Relaxed surfaces of Zr2Y3Sn2Sb (P4/nmm)

Miller indices refer to the conventional cell with roughly a = 4.4 Å, c = 22.7 Å. A slab's termination, or an adsorbate's site, needn't be the most stable one. Unless it was free, the lattice is the bulk crystal's, which may come from another functional.

A (001) slab (4 Sb, 8 Sn, 12 Y and 8 Zr atoms), relaxed in r2SCAN:
32
Lattice="4.3871 0 0 0 8.7437 0 0 0 35.1042" pbc="T T F"
Sb 1.097 1.082 7.561
Sb 1.097 5.454 7.561
Y 3.29 3.268 7.952
Y 3.29 7.64 7.952
Y 1.097 1.083 10.642
Y 1.097 5.454 10.642
Sn 3.29 3.264 11.219
Sn 3.29 7.636 11.219
Zr 3.29 1.075 13.434
Zr 1.097 3.269 13.432
Zr 3.29 5.446 13.434
Zr 1.097 7.641 13.432
Sn 1.097 1.081 15.628
Sn 1.097 5.453 15.628
Y 3.29 3.261 16.235
Y 3.29 7.633 16.235
Y 1.097 1.07 18.869
Y 1.097 5.441 18.869
Sn 3.29 3.25 19.476
Sn 3.29 7.622 19.476
Zr 3.29 1.062 21.672
Zr 1.097 3.257 21.671
Zr 3.29 5.434 21.672
Zr 1.097 7.628 21.671
Sn 1.097 1.067 23.885
Sn 1.097 5.439 23.885
Y 3.29 3.248 24.462
Y 3.29 7.62 24.462
Y 1.097 1.063 27.152
Y 1.097 5.435 27.152
Sb 3.29 3.249 27.543
Sb 3.29 7.621 27.543

A (001) slab (4 Sb, 8 Sn, 12 Y and 8 Zr atoms), relaxed in r2SCAN:
32
Lattice="4.3871 0 0 0 8.7437 0 0 0 35.4157" pbc="T T F"
Y 1.097 1.082 7.751
Y 1.097 5.453 7.751
Sn 3.29 3.267 8.216
Sn 3.29 7.639 8.216
Zr 3.29 1.081 10.444
Zr 1.097 3.267 10.437
Zr 3.29 5.453 10.444
Zr 1.097 7.639 10.437
Sn 1.097 1.08 12.668
Sn 1.097 5.452 12.668
Y 3.29 3.266 13.23
Y 3.29 7.638 13.23
Y 1.097 1.084 16.095
Y 1.097 5.455 16.095
Sb 3.29 3.27 16.231
Sb 3.29 7.641 16.231
Sb 1.097 1.082 19.185
Sb 1.097 5.454 19.185
Y 3.29 3.268 19.321
Y 3.29 7.64 19.321
Y 1.097 1.086 22.186
Y 1.097 5.457 22.186
Sn 3.29 3.271 22.747
Sn 3.29 7.643 22.747
Zr 3.29 1.085 24.979
Zr 1.097 3.27 24.972
Zr 3.29 5.457 24.979
Zr 1.097 7.642 24.972
Sn 1.097 1.084 27.199
Sn 1.097 5.456 27.199
Y 3.29 3.27 27.665
Y 3.29 7.642 27.665
